Relaxed structures: Pmmn CuTe(001) on P42/mnm MgF2(110)

6 cells of CuTe(001) on 4 of MgF2(110), with [100] along [1-10]; the film is strained by +1.5% and +1.3% in the plane and −1.8% along its normal. The learned potential PET-MAD placed the film on the substrate, for up to three pairs of terminations. DFT then relaxed up to 6 Å on each side of the interface, with the rest of the substrate held and the rest of the film rigid, and the same atoms of each slab alone.

The interface (24 Cu, 96 F, 48 Mg and 24 Te atoms), relaxed in r2SCAN+rVV10:
192
Lattice="0 6.4861 0 -12.1067 0 0 0 0 46.08" pbc="T T F"
F -9.083 0.006 6.995
F -6.056 0.006 6.995
F -3.029 0.006 6.995
F -0.003 0.006 6.995
Mg -10.595 0.001 8.146
Mg -7.568 0.001 8.146
Mg -4.542 0.001 8.146
Mg -1.515 0.001 8.146
F -10.592 2.018 8.193
F -7.565 2.018 8.193
F -4.538 2.018 8.193
F -1.512 2.018 8.193
F -10.591 4.469 8.182
F -7.565 4.469 8.182
F -4.538 4.469 8.182
F -1.511 4.469 8.182
Mg -12.105 3.244 8.4
Mg -9.078 3.244 8.4
Mg -6.052 3.244 8.4
Mg -3.025 3.244 8.4
F -9.082 6.482 9.551
F -6.055 6.482 9.551
F -3.029 6.482 9.551
F -0.002 6.482 9.551
F -9.08 3.248 10.308
F -6.053 3.248 10.308
F -3.027 3.248 10.308
F 0 3.248 10.308
Mg -9.08 0 11.524
Mg -6.053 0 11.524
Mg -3.026 0 11.524
Mg 0 0 11.524
F -10.593 1.288 11.557
F -7.566 1.288 11.557
F -4.54 1.288 11.557
F -1.513 1.288 11.557
Mg -10.593 3.245 11.605
Mg -7.567 3.245 11.605
Mg -4.54 3.245 11.605
Mg -1.513 3.245 11.605
F -10.593 5.201 11.562
F -7.566 5.201 11.562
F -4.539 5.201 11.562
F -1.513 5.201 11.562
F -9.08 3.243 12.855
F -6.053 3.243 12.855
F -3.027 3.243 12.855
F 0 3.243 12.855
F -9.08 0 13.539
F -6.053 0 13.539
F -3.027 0 13.539
F 0 0 13.539
Mg -10.593 0 14.819
Mg -7.567 0 14.819
Mg -4.54 0 14.819
Mg -1.513 0 14.819
F -10.593 1.963 14.819
F -7.567 1.963 14.819
F -4.54 1.963 14.819
F -1.513 1.963 14.819
Mg -9.08 3.243 14.819
Mg -6.053 3.243 14.819
Mg -3.027 3.243 14.819
Mg 0 3.243 14.819
F -10.593 4.523 14.819
F -7.567 4.523 14.819
F -4.54 4.523 14.819
F -1.513 4.523 14.819
F -9.08 0 16.098
F -6.053 0 16.098
F -3.027 0 16.098
F 0 0 16.098
F -9.08 3.243 16.782
F -6.053 3.243 16.782
F -3.027 3.243 16.782
F 0 3.243 16.782
Mg -9.08 0 18.062
Mg -6.053 0 18.062
Mg -3.027 0 18.062
Mg 0 0 18.062
F -10.593 1.28 18.062
F -7.567 1.28 18.062
F -4.54 1.28 18.062
F -1.513 1.28 18.062
Mg -10.593 3.243 18.062
Mg -7.567 3.243 18.062
Mg -4.54 3.243 18.062
Mg -1.513 3.243 18.062
F -10.593 5.206 18.062
F -7.567 5.206 18.062
F -4.54 5.206 18.062
F -1.513 5.206 18.062
F -9.08 3.243 19.341
F -6.053 3.243 19.341
F -3.027 3.243 19.341
F 0 3.243 19.341
F -9.08 0 20.025
F -6.053 0 20.025
F -3.027 0 20.025
F 0 0 20.025
F -10.591 1.956 21.314
F -7.565 1.956 21.317
F -4.542 1.956 21.317
F -1.515 1.956 21.314
Mg -9.078 3.243 21.346
Mg -3.029 3.243 21.346
Mg 0 3.243 21.337
F -10.591 4.528 21.312
F -7.565 4.528 21.315
F -4.542 4.528 21.315
F -1.515 4.528 21.312
Mg -10.593 6.485 21.29
Mg -7.567 6.485 21.286
Mg -4.54 6.485 21.287
Mg -1.513 6.485 21.29
Mg -6.053 3.243 21.355
F -9.078 6.483 22.588
F -6.053 6.483 22.585
F -3.029 6.484 22.588
F 0 6.484 22.59
F -9.071 3.245 23.31
F -6.053 3.245 23.327
F -3.035 3.244 23.31
F 0 3.244 23.293
Mg -9.077 6.485 24.514
Mg -6.053 6.484 24.508
Mg -3.029 6.485 24.514
Mg 0 6.485 24.521
F -10.59 1.228 24.674
F -7.563 1.23 24.678
F -4.543 1.23 24.678
F -1.516 1.228 24.674
Mg -10.589 3.241 24.688
Mg -7.563 3.241 24.733
Mg -4.543 3.241 24.733
Mg -1.517 3.241 24.688
F -10.59 5.255 24.681
F -7.564 5.253 24.685
F -4.543 5.253 24.685
F -1.516 5.255 24.681
F 0 3.236 25.815
F -9.097 3.237 25.853
F -6.053 3.239 25.89
F -3.009 3.237 25.854
Te -8.061 1.582 28.499
Te -4.046 1.582 28.498
Te 0 1.572 28.499
Te -8.06 4.855 28.497
Te -4.047 4.855 28.498
Te 0 4.866 28.499
Cu -10.084 1.631 30.124
Cu -6.054 1.624 30.137
Cu -2.023 1.631 30.124
Cu -10.084 4.806 30.124
Cu -6.053 4.813 30.137
Cu -2.023 4.806 30.124
Cu -8.069 3.223 30.637
Cu -4.038 3.22 30.637
Cu 0 3.22 30.63
Cu -8.069 6.458 30.614
Cu -4.038 6.46 30.614
Cu 0 6.46 30.613
Te -10.088 6.462 32.237
Te -6.053 6.462 32.247
Te -2.019 6.462 32.237
Te -10.089 3.217 32.264
Te -6.053 3.217 32.271
Te -2.017 3.218 32.264
Te -8.071 1.598 35.459
Te -4.036 1.598 35.459
Te 0 1.598 35.459
Te -8.071 4.841 35.459
Te -4.036 4.841 35.459
Te 0 4.841 35.459
Cu -10.086 1.604 37.094
Cu -6.051 1.604 37.094
Cu -2.015 1.604 37.094
Cu -10.086 4.847 37.094
Cu -6.051 4.847 37.094
Cu -2.015 4.847 37.094
Cu -8.073 3.219 37.591
Cu -4.037 3.219 37.591
Cu -0.002 3.219 37.591
Cu -8.073 6.462 37.591
Cu -4.037 6.462 37.591
Cu -0.002 6.462 37.591
Te -10.092 3.218 39.236
Te -6.057 3.218 39.236
Te -2.021 3.218 39.236
Te -10.092 6.461 39.236
Te -6.057 6.461 39.236
Te -2.021 6.461 39.236

The strained slab of Pmmn CuTe(001) alone (24 Cu and 24 Te atoms), relaxed in r2SCAN+rVV10:
48
Lattice="0 6.4861 0 -12.1067 0 0 0 0 24" pbc="T T F"
Te -12.103 1.589 6.688
Te -8.068 1.589 6.688
Te -4.032 1.589 6.688
Te -12.103 4.832 6.688
Te -8.068 4.832 6.688
Te -4.032 4.832 6.688
Cu -10.085 1.589 8.318
Cu -6.05 1.589 8.318
Cu -2.014 1.589 8.318
Cu -10.085 4.832 8.318
Cu -6.05 4.832 8.318
Cu -2.014 4.832 8.318
Cu -12.103 3.211 8.816
Cu -8.068 3.211 8.816
Cu -4.032 3.211 8.816
Cu -12.103 6.454 8.816
Cu -8.068 6.454 8.816
Cu -4.032 6.454 8.816
Te -10.085 3.211 10.439
Te -6.05 3.211 10.439
Te -2.014 3.211 10.439
Te -10.085 6.454 10.439
Te -6.05 6.454 10.439
Te -2.014 6.454 10.439
Te -12.105 1.59 13.504
Te -8.07 1.59 13.504
Te -4.034 1.59 13.504
Te -12.105 4.833 13.504
Te -8.07 4.833 13.504
Te -4.034 4.833 13.504
Cu -10.085 1.596 15.139
Cu -6.049 1.596 15.139
Cu -2.014 1.596 15.139
Cu -10.085 4.839 15.139
Cu -6.049 4.839 15.139
Cu -2.014 4.839 15.139
Cu -8.071 3.211 15.637
Cu -4.035 3.211 15.637
Cu 0 3.211 15.637
Cu -8.071 6.454 15.637
Cu -4.035 6.454 15.637
Cu 0 6.454 15.637
Te -10.091 3.21 17.282
Te -6.055 3.21 17.282
Te -2.02 3.21 17.282
Te -10.091 6.453 17.282
Te -6.055 6.453 17.282
Te -2.02 6.453 17.282
